Relaxed structures: Al(111) on MgAl2O4(001) (spinel structure)

The metal film is strained to fit the substrate, and the learned potential PET-MAD placed it. DFT then relaxed the substrate's upper half and the film's two nearest planes, with the rest of the film rigid.

The substrate's slab alone (32 Al, 16 Mg and 64 O atoms), relaxed in r2SCAN+rVV10:
112
Lattice="5.7061 5.7061 0 -11.4121 11.4121 0 0 0 27.0809" pbc="T T F"
O 0 2.95 5.5
O 0.004 5.427 5.535
O -5.706 8.656 5.5
O -0.007 8.838 5.535
O -5.702 11.133 5.535
O -0.004 11.315 5.502
O -5.713 14.544 5.535
O -5.71 17.021 5.502
Mg -1.418 1.421 5.718
Mg 1.419 1.432 5.716
O -2.769 3.023 5.719
O 2.767 3.025 5.738
O -2.94 5.535 5.719
O 2.936 5.534 5.738
Mg -7.124 7.127 5.718
Mg -4.287 7.138 5.716
O -8.475 8.73 5.719
O -2.939 8.731 5.738
O -8.646 11.241 5.719
O -2.77 11.241 5.738
Al -1.378 4.291 5.783
Al 1.39 4.299 5.802
Al -7.084 9.997 5.783
Al -4.316 10.005 5.802
Al -1.391 9.967 5.802
Al 1.378 9.973 5.784
Al -7.097 15.674 5.802
Al -4.329 15.679 5.784
Mg -0.001 7.133 6.464
Mg -5.707 12.839 6.464
O -4.114 4.265 7.608
O -1.593 4.294 7.608
O 1.6 4.295 7.634
O 4.105 4.264 7.634
O -9.82 9.971 7.608
O -7.299 10 7.608
O -4.106 10.001 7.634
O -1.601 9.97 7.634
Al -2.826 5.7 7.714
O -4.065 7.128 7.731
O 4.064 7.136 7.731
Al 2.826 8.565 7.715
Al -8.533 11.407 7.714
O -9.771 12.834 7.731
O -1.642 12.842 7.731
Al -2.88 14.271 7.715
Al 2.828 5.705 7.757
O -1.541 7.128 7.762
O 1.539 7.137 7.762
Al -2.83 8.56 7.757
Al -2.878 11.411 7.757
O -7.247 12.835 7.762
O -4.167 12.843 7.762
Al -8.536 14.266 7.757
Mg 0 4.28 8.686
Mg -5.706 9.986 8.686
Mg 0 9.986 8.686
Mg -5.706 15.692 8.686
Al -1.424 1.452 9.616
O -2.848 5.819 9.613
O 2.85 5.922 9.643
Al -4.28 7.108 9.617
Al -7.13 7.158 9.616
O -2.849 8.345 9.644
O 2.849 8.446 9.612
O -8.554 11.526 9.613
O -2.857 11.628 9.643
Al -9.986 12.814 9.617
O -8.555 14.051 9.644
O -2.857 14.152 9.612
O 0.015 0.173 9.741
O -0.015 2.679 9.74
O -5.691 5.879 9.741
Al -1.42 7.106 9.66
Al 1.422 7.16 9.658
O -5.721 8.385 9.74
Al -7.126 12.812 9.66
Al -4.284 12.866 9.658
O -0.014 5.872 9.767
O 0.015 8.394 9.767
O -5.72 11.578 9.767
O -5.691 14.1 9.767
Mg -2.852 4.28 10.908
Mg -8.559 9.986 10.908
O -1.254 1.345 11.636
O 1.255 1.511 11.635
Al -0.019 2.888 11.571
Al -0.008 5.656 11.59
O -6.96 7.051 11.636
O -4.451 7.217 11.635
Al -5.725 8.594 11.571
Al 0.015 8.608 11.591
Al -5.714 11.362 11.59
Al 0.02 11.376 11.572
Al -5.692 14.314 11.591
Al -5.686 17.082 11.572
Mg 2.849 2.861 11.658
Mg 2.861 5.698 11.657
O 1.258 7.046 11.654
O -1.254 7.22 11.655
Mg -2.857 8.567 11.658
Mg -2.846 11.404 11.657
O -4.449 12.752 11.654
O -6.96 12.926 11.655
O -1.147 4.276 11.838
O -6.853 9.982 11.838
O 1.148 9.991 11.84
O -4.558 15.697 11.84
O 1.33 4.278 11.869
O -4.377 9.984 11.869
O -1.328 9.99 11.871
O -7.034 15.696 11.871

The strained film alone (76 Al atoms), relaxed in r2SCAN+rVV10:
76
Lattice="5.7061 5.7061 0 -11.4121 11.4121 0 0 0 27.0809" pbc="T T F"
Al -0.721 2.311 14.137
Al 1.982 2.612 14.137
Al -1.922 4.714 14.137
Al 0.781 5.014 14.137
Al 3.483 5.315 14.137
Al -5.826 6.816 14.137
Al -3.124 7.117 14.137
Al -0.421 7.417 14.137
Al 2.282 7.717 14.137
Al -7.028 9.219 14.137
Al -4.325 9.519 14.137
Al -1.622 9.819 14.137
Al 1.081 10.12 14.137
Al -10.932 11.321 14.137
Al -8.229 11.621 14.137
Al -5.526 11.922 14.137
Al -2.823 12.222 14.137
Al -6.727 14.324 14.137
Al -4.025 14.625 14.137
Al -2.108 3.041 16.442
Al 0.594 3.342 16.442
Al 3.297 3.642 16.442
Al -3.31 5.444 16.442
Al -0.607 5.744 16.442
Al 2.096 6.044 16.442
Al 4.799 6.345 16.442
Al -7.214 7.546 16.442
Al -4.511 7.846 16.442
Al -1.808 8.147 16.442
Al 0.895 8.447 16.442
Al -8.415 9.949 16.442
Al -5.712 10.249 16.442
Al -3.009 10.549 16.442
Al -0.307 10.85 16.442
Al -9.616 12.351 16.442
Al -6.914 12.651 16.442
Al -4.211 12.952 16.442
Al -5.412 15.354 16.442
Al 0.42 1.683 18.739
Al -3.485 3.786 18.739
Al -0.782 4.086 18.739
Al 1.921 4.386 18.739
Al 4.624 4.687 18.739
Al -4.686 6.188 18.739
Al -1.983 6.489 18.739
Al 0.72 6.789 18.739
Al 3.423 7.089 18.739
Al -5.887 8.591 18.739
Al -3.184 8.891 18.739
Al -0.481 9.191 18.739
Al -9.791 10.693 18.739
Al -7.088 10.993 18.739
Al -4.385 11.294 18.739
Al -1.683 11.594 18.739
Al -8.29 13.396 18.739
Al -5.587 13.696 18.739
Al -2.884 13.996 18.739
Al -0.882 2.384 21.043
Al 1.821 2.684 21.043
Al -2.083 4.787 21.043
Al 0.62 5.087 21.043
Al 3.323 5.387 21.043
Al -5.987 6.889 21.043
Al -3.284 7.189 21.043
Al -0.581 7.49 21.043
Al 2.121 7.79 21.043
Al -7.188 9.291 21.043
Al -4.486 9.592 21.043
Al -1.783 9.892 21.043
Al 0.92 10.192 21.043
Al -11.093 11.394 21.043
Al -8.39 11.694 21.043
Al -5.687 11.994 21.043
Al -2.984 12.295 21.043
Al -6.888 14.397 21.043
Al -4.185 14.697 21.043
